Relaxed structures from a DFT study of a Si vacancy near the interface of SiO2 on the polar faces of 4H-SiC (model 4)

They can include metastable forms and reference structures, such as a clean host or a free molecule. Learned potentials proposed many of the starting structures, and made any amorphous part.

A periodic cell (C92H8O62Si117, charge -2, net moment 2 μB), relaxed in r2SCAN:
279
Lattice="11.0972 0 0 -0.4268 11.089 0 -0.2095 -0.4619 25.8273" pbc="T T T"
C 10.215 9.223 0.541
C 8.887 4.126 0.648
C 1.645 0.404 0.69
C 9.744 1.134 0.695
C 6.716 1.916 0.695
C 0.767 3.332 0.711
C -0.035 6.28 0.74
C 2.185 8.549 0.732
C 7.179 9.965 0.675
C 4.176 10.659 0.734
C 3.775 2.571 0.836
C 5.927 4.717 0.822
C 2.954 5.53 0.783
C 8.044 7.037 0.774
C 5.076 7.738 0.833
Si 8.926 10.465 1.249
Si 6.315 0.143 1.265
Si 0.354 1.602 1.347
Si 8.46 2.37 1.308
Si 10.601 4.58 1.349
Si 1.682 6.789 1.307
Si 9.778 7.533 1.301
Si 0.822 9.747 1.337
Si 3.34 0.835 1.389
Si 2.486 3.815 1.365
Si 7.634 5.316 1.384
Si 4.65 6.009 1.375
Si 6.778 8.241 1.392
Si 5.448 3.056 1.528
Si 3.829 8.965 1.523
C 9.733 7.365 3.149
C 0.932 9.754 3.129
C 8.781 10.585 3.099
C 6.339 0.126 3.201
C 0.371 1.596 3.231
C 8.476 2.362 3.218
C 10.616 4.552 3.24
C 1.673 6.785 3.218
C 3.359 0.863 3.273
C 2.497 3.812 3.261
C 7.623 5.3 3.271
C 4.661 6.015 3.273
C 6.781 8.253 3.273
C 5.484 3.063 3.358
C 3.822 8.971 3.354
Si 1.625 0.305 3.843
Si 9.767 1.089 3.843
Si 6.787 1.828 3.884
Si 3.765 2.569 3.912
Si 0.789 3.313 3.868
Si 8.911 4.072 3.873
Si 5.931 4.799 3.915
Si 2.932 5.546 3.865
Si -0.039 6.311 3.855
Si 8.078 7.045 3.888
Si 5.092 7.745 3.917
Si 2.033 8.525 3.862
Si 7.218 9.974 3.858
Si 4.215 10.72 3.891
C 9.752 1.098 5.746
C 1.639 0.354 5.751
C 6.781 1.833 5.779
C 3.774 2.574 5.79
C 0.788 3.315 5.758
C 8.908 4.055 5.768
C 5.925 4.796 5.793
C 2.93 5.539 5.757
C -0.055 6.28 5.75
C 8.052 7.017 5.777
C 5.074 7.749 5.795
C 2.064 8.498 5.763
C 7.197 9.979 5.759
C 4.217 10.718 5.781
C 10.164 9.229 5.905
Si 8.061 0.599 6.397
Si 5.069 1.344 6.406
Si 2.059 2.073 6.383
Si 10.181 2.812 6.389
Si 7.208 3.559 6.405
Si 4.208 4.304 6.389
Si 1.215 5.047 6.372
Si 9.337 5.789 6.382
Si 6.352 6.524 6.41
Si 3.345 7.273 6.383
Si 0.329 8.035 6.367
Si 8.509 8.755 6.381
Si 5.501 9.486 6.402
Si 2.491 10.219 6.381
Si 10.593 10.915 6.359
C -0.059 -0.099 8.296
C 8.053 0.604 8.31
C 5.071 1.342 8.311
C 2.071 2.098 8.283
C 10.18 2.822 8.306
C 7.206 3.56 8.313
C 4.214 4.298 8.277
C 1.221 5.038 8.268
C 9.328 5.782 8.288
C 6.332 6.516 8.303
C 3.357 7.26 8.284
C 0.376 7.989 8.301
C 8.442 8.737 8.31
C 5.49 9.485 8.313
C 2.502 10.225 8.289
Si 1.644 0.377 8.892
Si 9.758 1.092 8.936
Si 6.779 1.835 8.937
Si 3.782 2.577 8.891
Si 0.79 3.328 8.909
Si 8.916 4.061 8.929
Si 5.913 4.788 8.909
Si 2.93 5.526 8.877
Si -0.054 6.272 8.887
Si 8.036 7.017 8.899
Si 5.056 7.759 8.915
Si 2.074 8.492 8.893
Si 10.174 9.247 8.854
Si 7.201 9.97 8.94
Si 4.204 10.705 8.932
C 1.661 0.39 10.775
C 6.776 1.841 10.847
C 3.788 2.572 10.773
C 0.788 3.336 10.82
C 8.917 4.06 10.848
C 5.907 4.782 10.803
C 2.935 5.511 10.755
C -0.056 6.263 10.773
C 8.033 7.005 10.779
C 5.054 7.762 10.823
C 2.082 8.494 10.785
C 10.181 9.253 10.773
C 9.742 1.092 10.858
C 7.202 9.981 10.856
C 4.209 10.703 10.854
Si 9.759 7.513 11.331
Si 3.362 0.876 11.435
Si 0.364 1.602 11.415
Si 5.466 3.056 11.443
Si 2.519 3.784 11.412
Si 7.609 5.284 11.421
Si 4.622 6.024 11.396
Si 1.662 6.748 11.356
Si 6.774 8.249 11.434
Si 0.803 9.751 11.358
Si 6.348 0.117 11.484
Si 8.481 2.341 11.492
Si 10.623 4.579 11.493
Si 3.758 8.974 11.482
Si 8.913 10.442 11.509
C 1.699 6.694 13.206
C 9.752 7.508 13.158
C 0.846 9.799 13.212
C 0.35 1.61 13.282
C 2.632 3.667 13.322
C 7.57 5.271 13.313
C 4.603 6.027 13.275
C 6.779 8.241 13.336
C 6.346 0.12 13.393
C 3.4 1.029 13.361
C 8.462 2.356 13.425
C 5.312 3.01 13.369
C 10.65 4.603 13.515
C 3.738 8.975 13.473
C 8.919 10.413 13.563
C 3.775 2.575 13.793
Si 8.101 7.013 13.828
Si 1.667 0.417 13.873
Si 5.815 4.771 13.899
Si 2.933 5.46 13.874
Si 0.004 6.475 13.944
Si 5.088 7.706 13.937
Si 1.903 8.425 13.937
Si 10.349 9.103 13.949
Si 9.778 1.106 14.01
Si 6.729 1.858 14.009
Si 0.861 3.284 13.967
Si 8.864 4.108 14.029
Si 4.185 10.757 13.978
Si 7.135 9.936 14.069
H 3.758 2.591 14.886
C 0.383 8.011 15.165
O 8.424 6.973 15.449
O 1.497 0.445 15.529
O 5.646 4.886 15.535
O 2.814 5.43 15.513
O 10.053 1.218 15.65
O 6.915 1.916 15.646
O 0.892 3.024 15.619
O 5.36 7.494 15.56
O 4.236 10.686 15.628
O 8.603 4.34 15.662
O 6.751 9.859 15.704
Si 0.471 1.542 16.178
H 0.386 8.068 16.247
Si 8.445 5.737 16.498
Si 5.598 6.194 16.512
Si 5.433 10.213 16.618
Si 2.885 5.49 17.119
Si 6.711 1.845 17.239
O 7.031 6.009 17.308
O 9.765 5.736 17.424
O 1.429 6.093 17.535
O 4.294 6.255 17.484
O 6.238 0.353 17.591
O 5.507 2.859 17.585
O 0.575 1.468 17.77
O 4.842 9.192 17.756
O 3.176 4.102 17.904
O 8.009 2.029 18.208
Si -0.034 6.209 18.243
O -0.359 7.769 18.569
Si 4.454 3.433 18.66
O 10.495 10.387 19.131
Si 0.238 0.879 19.23
Si 4.576 9.615 19.313
O 3.938 -0.263 19.481
O 3.739 2.283 19.492
O 0.043 5.25 19.567
Si -0.02 8.957 19.614
O 5.38 4.318 19.676
O 1.584 9.011 19.737
O 10.109 1.779 19.81
Si 8.488 1.969 19.773
O 5.97 9.972 19.987
O 1.582 0.934 20.134
Si 3.203 0.97 20.213
O 2.25 6.475 20.216
O 4.026 8.361 20.183
O 7.909 3.376 20.378
Si 2.524 8.026 20.618
O 7.939 0.756 20.71
Si 1.089 5.468 20.769
Si 6.43 3.892 20.856
O 8.27 9.28 20.92
O -0.513 8.494 21.083
Si 7.067 10.333 21.077
O 1.82 4.165 21.401
O 5.79 2.601 21.581
O 8.583 6.755 21.716
O 3.644 1.09 21.774
Si 9.162 8.266 21.803
O 6.549 5.148 21.857
O 0.411 6.197 22.04
O 2.147 8.226 22.19
Si 4.573 2.169 22.538
O 6.551 10.065 22.586
Si 7.498 6.107 22.747
Si 2.443 4.385 22.91
O 3.786 3.521 22.954
Si 1.403 7.05 23.049
O 2.629 5.968 23.287
O 6.63 7.378 23.346
O 9.186 8.583 23.395
Si 6.234 8.943 23.729
O 5.217 1.549 23.888
O 8.247 5.169 23.87
O 4.628 9.04 23.914
O 7.653 2.557 24.046
O 2.963 -0.359 24.131
O 1.025 1.456 24.087
O 10.122 3.247 24.09
O 1.453 3.955 24.076
O -0.029 10.087 24.055
O 0.321 7.495 24.158
Si 10.369 8.71 24.528
Si 8.659 3.731 24.593
Si 1.473 0.019 24.682
Si 0.478 2.851 24.702
Si 6.28 2.281 24.882
Si 3.462 9.615 24.875
O 7.018 9.451 25.041
O 5.75 3.842 25.222
O 2.478 8.289 25.16
H 9.552 0.708 25.424
H 2.79 5.075 25.521
H -0.23 5.785 25.474
H 7.766 6.578 25.514
H 3.628 2.123 25.57
H 4.808 7.275 25.567

A periodic cell (C92H8O62Si117, net moment 2 μB), relaxed in r2SCAN:
279
Lattice="11.0972 0 0 -0.4268 11.089 0 -0.2095 -0.4619 25.8273" pbc="T T T"
C 10.213 9.214 0.494
C 8.888 4.113 0.645
C 1.647 0.39 0.701
C 9.746 1.116 0.709
C 6.72 1.908 0.692
C 0.763 3.333 0.713
C 7.183 9.955 0.673
C 4.189 10.659 0.744
C 3.773 2.567 0.836
C 5.925 4.709 0.818
C 2.947 5.532 0.779
C -0.045 6.285 0.751
C 8.046 7.027 0.785
C 5.065 7.733 0.831
C 2.177 8.562 0.759
Si 8.94 10.439 1.224
Si 6.33 0.139 1.257
Si 0.356 1.609 1.34
Si 8.462 2.357 1.299
Si 10.594 4.579 1.339
Si 1.678 6.789 1.301
Si 9.772 7.543 1.277
Si 0.78 9.742 1.281
Si 3.351 0.83 1.375
Si 2.483 3.814 1.358
Si 7.636 5.3 1.373
Si 4.646 6.001 1.366
Si 6.768 8.233 1.379
Si 5.453 3.046 1.522
Si 3.83 8.968 1.517
C 6.402 0.097 3.201
C 0.374 1.617 3.231
C 8.504 2.302 3.216
C 10.599 4.607 3.236
C 1.661 6.793 3.215
C 9.81 7.734 3.208
C 0.587 9.678 3.207
C 9.07 10.313 3.17
C 3.344 0.81 3.265
C 2.497 3.812 3.257
C 7.659 5.305 3.264
C 4.658 6.011 3.267
C 6.76 8.246 3.264
C 5.493 3.042 3.355
C 3.761 8.986 3.352
C 10.186 9.243 3.469
Si 9.802 1.031 3.842
Si -0.064 6.372 3.847
Si 7.284 9.938 3.849
Si 1.599 0.337 3.864
Si 6.805 1.81 3.889
Si 3.759 2.559 3.911
Si 0.783 3.351 3.869
Si 8.922 4.046 3.873
Si 5.939 4.799 3.913
Si 2.929 5.545 3.865
Si 8.088 7.069 3.871
Si 5.061 7.742 3.916
Si 1.993 8.507 3.884
Si 4.247 10.708 3.894
C 9.797 1.031 5.747
C -0.093 6.353 5.739
C 1.679 0.39 5.751
C 6.807 1.812 5.778
C 3.788 2.579 5.783
C 0.785 3.344 5.754
C 8.916 4.027 5.761
C 5.925 4.788 5.785
C 2.918 5.556 5.751
C 8.034 6.986 5.758
C 5.052 7.755 5.788
C 1.99 8.535 5.764
C 7.289 9.941 5.753
C 4.256 10.713 5.775
Si 8.092 0.577 6.41
Si 5.087 1.346 6.413
Si 2.075 2.116 6.392
Si 10.199 2.794 6.397
Si 7.212 3.548 6.41
Si 4.207 4.312 6.388
Si 1.2 5.091 6.372
Si 9.326 5.769 6.38
Si 6.329 6.515 6.407
Si 3.311 7.286 6.389
Si 0.207 8.145 6.42
Si 8.544 8.657 6.441
Si 5.538 9.471 6.406
Si 2.52 10.237 6.387
Si -0.4 10.922 6.441
C -0.052 -0.108 8.325
C 8.062 0.605 8.31
C 5.077 1.35 8.308
C 2.072 2.111 8.281
C 10.183 2.819 8.303
C 7.206 3.562 8.308
C 4.21 4.31 8.27
C 1.209 5.062 8.26
C 9.321 5.78 8.277
C 6.331 6.524 8.293
C 3.343 7.278 8.277
C 0.339 8.034 8.307
C 8.471 8.743 8.325
C 5.505 9.489 8.307
C 2.512 10.24 8.283
Si 1.664 0.391 8.912
Si 6.782 1.84 8.945
Si 3.787 2.588 8.899
Si 0.789 3.342 8.916
Si 8.914 4.059 8.936
Si 5.912 4.793 8.912
Si 2.925 5.538 8.88
Si -0.072 6.283 8.89
Si 8.035 7.008 8.911
Si 5.054 7.766 8.92
Si 2.069 8.515 8.898
Si 10.171 9.264 8.945
Si 4.217 10.714 8.94
Si 9.755 1.102 8.957
Si 7.206 9.98 8.954
C 2.932 5.521 10.749
C 1.664 0.4 10.78
C 6.778 1.846 10.845
C 3.789 2.581 10.771
C 0.788 3.347 10.816
C 8.918 4.067 10.845
C 5.906 4.788 10.797
C -0.06 6.278 10.767
C 8.032 7.013 10.778
C 5.051 7.768 10.817
C 2.075 8.504 10.779
C 10.178 9.266 10.813
C 4.211 10.709 10.85
C 9.744 1.098 10.864
C 7.205 9.985 10.857
Si 3.368 0.886 11.444
Si 0.365 1.614 11.425
Si 5.468 3.063 11.449
Si 2.52 3.793 11.417
Si 7.607 5.288 11.427
Si 4.621 6.03 11.399
Si 1.661 6.756 11.361
Si 9.755 7.517 11.351
Si 6.77 8.255 11.443
Si 0.808 9.764 11.381
Si 6.349 0.124 11.492
Si 8.481 2.35 11.502
Si 10.622 4.588 11.501
Si 3.757 8.98 11.488
Si 8.908 10.455 11.543
C 1.697 6.702 13.205
C 9.75 7.513 13.168
C 0.849 9.809 13.223
C 0.35 1.618 13.283
C 2.633 3.674 13.32
C 7.568 5.277 13.309
C 4.602 6.033 13.272
C 6.778 8.247 13.335
C 6.346 0.126 13.392
C 3.402 1.036 13.361
C 8.462 2.362 13.425
C 5.313 3.017 13.368
C 10.65 4.611 13.512
C 3.737 8.98 13.467
C 8.917 10.422 13.57
C 3.777 2.582 13.791
Si 8.097 7.016 13.838
Si 1.669 0.429 13.885
Si 5.813 4.777 13.903
Si 2.933 5.466 13.88
Si 5.087 7.71 13.942
Si 1.905 8.43 13.945
Si 9.779 1.117 14.021
Si 6.729 1.864 14.018
Si 0.862 3.292 13.974
Si 8.862 4.114 14.033
Si 0.004 6.481 13.952
Si 10.351 9.109 13.962
Si 4.186 10.762 13.983
Si 7.132 9.942 14.079
H 3.76 2.6 14.884
C 0.386 8.015 15.171
O 1.499 0.459 15.534
O 5.643 4.893 15.533
O 2.811 5.433 15.512
O 8.419 6.974 15.453
O 6.913 1.919 15.648
O 0.891 3.034 15.62
O 5.358 7.496 15.559
O 4.235 10.684 15.627
O 10.056 1.229 15.654
O 8.591 4.341 15.657
O 6.748 9.862 15.705
Si 0.473 1.554 16.191
H 0.391 8.07 16.252
Si 8.438 5.735 16.504
Si 5.594 6.198 16.518
Si 5.431 10.215 16.625
Si 2.881 5.491 17.122
Si 6.706 1.849 17.245
O 7.026 6.009 17.311
O 9.767 5.723 17.411
O 1.427 6.099 17.529
O 4.288 6.259 17.484
O 6.232 0.358 17.592
O 5.501 2.865 17.584
O 0.577 1.476 17.779
O 4.843 9.189 17.757
O 3.169 4.103 17.907
O 8.004 2.033 18.213
Si -0.039 6.201 18.235
O -0.377 7.758 18.563
Si 4.446 3.43 18.662
O 10.494 10.384 19.125
Si 0.233 0.877 19.235
Si 4.565 9.612 19.311
O 3.921 -0.274 19.474
O 3.735 2.279 19.497
O 0.042 5.229 19.549
Si -0.025 8.95 19.598
O 5.371 4.313 19.684
O 1.579 8.989 19.721
O 10.106 1.776 19.816
Si 8.486 1.971 19.777
O 5.948 9.984 19.999
O 1.574 0.928 20.144
Si 3.193 0.963 20.208
O 2.252 6.453 20.218
O 4.023 8.35 20.178
O 7.907 3.376 20.388
Si 2.521 8.01 20.6
O 7.938 0.757 20.718
Si 1.087 5.442 20.749
Si 6.425 3.886 20.856
O 8.251 9.27 20.908
O 10.579 8.488 21.072
Si 7.06 10.337 21.071
O 1.816 4.146 21.401
O 5.792 2.595 21.592
O 8.575 6.745 21.715
O 3.639 1.076 21.773
Si 9.152 8.258 21.774
O 6.538 5.136 21.874
O 0.396 6.17 22.021
O 2.138 8.213 22.178
Si 4.568 2.157 22.529
O 6.557 10.062 22.592
Si 7.493 6.099 22.743
Si 2.445 4.374 22.9
O 3.782 3.505 22.968
Si 1.392 7.024 23.008
O 2.621 5.958 23.284
O 6.641 7.37 23.372
O 9.188 8.581 23.374
Si 6.252 8.939 23.726
O 5.208 1.536 23.891
O 8.243 5.168 23.883
O 4.645 9.026 23.947
O 7.655 2.543 24.047
O -0.005 10.076 24.043
O 2.985 -0.341 24.143
O 1.022 1.449 24.108
O 10.122 3.242 24.092
O 1.461 3.952 24.085
O 0.335 7.477 24.148
Si 10.382 8.694 24.474
Si 8.655 3.725 24.577
Si 1.485 0.011 24.67
Si 0.478 2.854 24.693
Si 6.277 2.27 24.866
Si 3.476 9.625 24.877
O 7.045 9.459 25.044
O 5.749 3.831 25.225
O 2.453 8.334 25.197
H 9.545 0.671 25.436
H 2.775 5.079 25.516
H -0.255 5.806 25.482
H 7.791 6.56 25.522
H 3.631 2.116 25.57
H 4.791 7.279 25.566

A periodic cell (C92H8O62Si117, charge -1, net moment 3 μB), relaxed in r2SCAN:
279
Lattice="11.0972 0 0 -0.4268 11.089 0 -0.2095 -0.4619 25.8273" pbc="T T T"
C 10.209 9.217 0.547
C 8.884 4.125 0.647
C 1.64 0.395 0.701
C 9.74 1.131 0.7
C 6.713 1.916 0.693
C 0.763 3.33 0.713
C -0.039 6.28 0.747
C 7.174 9.964 0.672
C 4.175 10.661 0.739
C 3.769 2.571 0.834
C 5.922 4.715 0.817
C 2.949 5.531 0.782
C 8.04 7.036 0.776
C 5.07 7.736 0.83
C 2.18 8.555 0.751
Si 6.314 0.146 1.262
Si 0.348 1.604 1.346
Si 8.456 2.371 1.304
Si 10.596 4.577 1.347
Si 1.677 6.787 1.308
Si 9.77 7.527 1.311
Si 0.797 9.742 1.315
Si 8.917 10.463 1.255
Si 3.341 0.836 1.382
Si 2.48 3.815 1.361
Si 7.629 5.313 1.379
Si 4.646 6.006 1.369
Si 6.773 8.241 1.385
Si 5.445 3.055 1.523
Si 3.833 8.967 1.519
C 8.793 10.571 3.111
C 6.335 0.126 3.2
C 0.365 1.599 3.234
C 8.472 2.361 3.216
C 10.612 4.553 3.24
C 1.67 6.781 3.222
C 9.734 7.385 3.161
C 0.937 9.757 3.157
C 3.351 0.852 3.271
C 2.494 3.81 3.26
C 7.619 5.298 3.268
C 4.657 6.013 3.27
C 6.773 8.254 3.268
C 5.478 3.059 3.355
C 3.813 8.976 3.352
Si 9.758 1.09 3.84
Si 7.214 9.976 3.849
Si 1.624 0.346 3.867
Si 6.784 1.828 3.882
Si 3.761 2.57 3.911
Si 0.785 3.319 3.869
Si 8.907 4.071 3.871
Si 5.928 4.797 3.912
Si 2.933 5.539 3.866
Si -0.047 6.308 3.852
Si 8.074 7.043 3.877
Si 5.089 7.74 3.915
Si 2.058 8.493 3.885
Si 4.218 10.722 3.893
C 9.754 1.104 5.745
C -0.052 6.279 5.749
C 1.647 0.364 5.76
C 6.783 1.834 5.777
C 3.777 2.575 5.788
C 0.789 3.317 5.759
C 8.908 4.058 5.765
C 5.927 4.796 5.79
C 2.933 5.539 5.757
C 8.054 7.018 5.768
C 5.077 7.75 5.792
C 2.076 8.495 5.771
C 7.198 9.982 5.752
C 4.22 10.72 5.78
C 10.186 9.237 5.921
Si 8.06 0.604 6.4
Si 5.072 1.347 6.41
Si 2.067 2.088 6.394
Si 10.182 2.821 6.393
Si 7.209 3.561 6.407
Si 4.213 4.305 6.391
Si 1.22 5.045 6.375
Si 9.338 5.787 6.383
Si 6.353 6.522 6.409
Si 3.359 7.265 6.392
Si 0.364 8.007 6.378
Si 8.48 8.748 6.375
Si 5.501 9.486 6.403
Si 2.503 10.224 6.389
Si 10.607 10.961 6.372
C -0.057 -0.106 8.292
C 8.055 0.608 8.307
C 5.074 1.344 8.311
C 2.074 2.101 8.286
C 10.184 2.822 8.305
C 7.209 3.562 8.311
C 4.217 4.3 8.277
C 1.224 5.042 8.268
C 9.331 5.781 8.284
C 6.337 6.519 8.299
C 3.361 7.261 8.285
C 0.373 7.999 8.296
C 8.463 8.744 8.294
C 5.497 9.486 8.311
C 2.508 10.227 8.289
Si 1.653 0.38 8.896
Si 9.756 1.096 8.94
Si 6.781 1.839 8.941
Si 3.787 2.58 8.898
Si 0.793 3.331 8.916
Si 8.918 4.061 8.934
Si 5.917 4.79 8.912
Si 2.935 5.526 8.883
Si -0.054 6.269 8.89
Si 8.042 7.016 8.897
Si 5.061 7.76 8.92
Si 2.082 8.496 8.898
Si 10.18 9.25 8.882
Si 7.207 9.976 8.939
Si 4.212 10.708 8.938
C 1.663 0.392 10.773
C 6.78 1.842 10.845
C 3.791 2.574 10.774
C 0.791 3.338 10.82
C 8.921 4.063 10.847
C 5.91 4.784 10.801
C 2.938 5.512 10.755
C -0.052 6.267 10.77
C 8.037 7.011 10.772
C 5.058 7.763 10.822
C 2.084 8.495 10.782
C 10.185 9.255 10.778
C 7.208 9.98 10.85
C 9.747 1.093 10.855
C 4.213 10.704 10.852
Si 9.762 7.513 11.335
Si 3.366 0.879 11.438
Si 0.367 1.605 11.418
Si 5.47 3.058 11.447
Si 2.523 3.786 11.418
Si 7.612 5.287 11.422
Si 4.626 6.025 11.4
Si 1.666 6.749 11.36
Si 6.776 8.251 11.437
Si 0.809 9.754 11.364
Si 6.352 0.119 11.485
Si 8.484 2.344 11.495
Si 10.626 4.581 11.498
Si 3.762 8.975 11.486
Si 8.915 10.445 11.517
C 1.701 6.696 13.206
C 9.755 7.509 13.158
C 0.851 9.801 13.212
C 0.353 1.611 13.281
C 2.636 3.668 13.324
C 7.573 5.273 13.309
C 4.605 6.028 13.275
C 6.782 8.243 13.333
C 6.35 0.121 13.39
C 3.403 1.03 13.36
C 8.466 2.357 13.423
C 5.316 3.011 13.369
C 10.653 4.605 13.513
C 3.741 8.976 13.47
C 8.921 10.415 13.559
C 3.779 2.576 13.793
Si 8.103 7.014 13.831
Si 1.67 0.419 13.877
Si 5.817 4.772 13.902
Si 2.936 5.461 13.879
Si 0.007 6.477 13.946
Si 5.091 7.706 13.939
Si 1.907 8.426 13.939
Si 9.781 1.108 14.012
Si 6.733 1.859 14.012
Si 0.864 3.285 13.971
Si 8.867 4.11 14.03
Si 10.353 9.105 13.951
Si 4.189 10.758 13.98
Si 7.137 9.937 14.072
H 3.762 2.591 14.886
C 0.386 8.012 15.165
O 8.428 6.974 15.448
O 1.498 0.446 15.529
O 5.648 4.888 15.534
O 2.814 5.433 15.514
O 10.055 1.218 15.649
O 6.918 1.916 15.646
O 0.892 3.023 15.619
O 5.364 7.494 15.559
O 4.24 10.685 15.626
O 8.602 4.341 15.659
O 6.752 9.858 15.702
Si 0.472 1.542 16.184
H 0.389 8.069 16.247
Si 8.447 5.737 16.5
Si 5.599 6.195 16.515
Si 5.436 10.211 16.621
Si 2.885 5.492 17.122
Si 6.71 1.845 17.241
O 7.033 6.01 17.307
O 9.77 5.733 17.417
O 1.431 6.098 17.534
O 4.295 6.257 17.484
O 6.243 0.352 17.59
O 5.501 2.855 17.58
O 0.573 1.464 17.774
O 4.842 9.19 17.756
O 3.174 4.103 17.904
O 8.007 2.035 18.21
Si -0.034 6.207 18.243
O -0.365 7.764 18.575
Si 4.451 3.429 18.658
O 10.49 10.384 19.136
Si 0.234 0.876 19.234
Si 4.572 9.611 19.313
O 3.934 -0.267 19.478
O 3.735 2.281 19.493
O 0.043 5.24 19.56
Si -0.025 8.954 19.617
O 5.379 4.314 19.674
O 1.579 9.007 19.742
O 10.107 1.777 19.814
Si 8.486 1.972 19.775
O 5.965 9.969 19.989
O 1.579 0.93 20.137
Si 3.199 0.966 20.21
O 2.246 6.468 20.223
O 4.022 8.357 20.185
O 7.91 3.379 20.383
Si 2.52 8.021 20.618
O 7.933 0.759 20.712
Si 1.084 5.457 20.764
Si 6.428 3.89 20.854
O 8.265 9.285 20.931
O 10.58 8.492 21.089
Si 7.06 10.337 21.077
O 1.814 4.157 21.404
O 5.793 2.597 21.582
O 8.573 6.755 21.717
O 3.642 1.085 21.773
Si 9.155 8.264 21.802
O 6.539 5.144 21.862
O 0.398 6.183 22.035
O 2.139 8.218 22.194
Si 4.572 2.165 22.531
O 6.54 10.068 22.588
Si 7.488 6.106 22.744
Si 2.444 4.378 22.906
O 3.789 3.519 22.953
Si 1.391 7.035 23.037
O 2.618 5.961 23.292
O 6.625 7.377 23.354
O 9.182 8.571 23.402
Si 6.231 8.943 23.727
O 5.212 1.546 23.888
O 8.238 5.173 23.875
O 4.624 9.034 23.928
O 7.653 2.554 24.048
O 2.962 -0.349 24.138
O 1.004 1.445 24.099
O 10.121 3.257 24.092
O 1.465 3.939 24.084
O -0.027 10.073 24.063
O 0.323 7.481 24.163
Si 10.369 8.695 24.52
Si 8.654 3.734 24.587
Si 1.468 0.012 24.682
Si 0.473 2.85 24.7
Si 6.277 2.279 24.874
Si 3.46 9.622 24.877
O 7.018 9.456 25.041
O 5.744 3.839 25.221
O 2.458 8.313 25.184
H 9.548 0.7 25.429
H 2.779 5.077 25.52
H -0.236 5.789 25.48
H 7.772 6.576 25.514
H 3.625 2.122 25.568
H 4.8 7.277 25.564
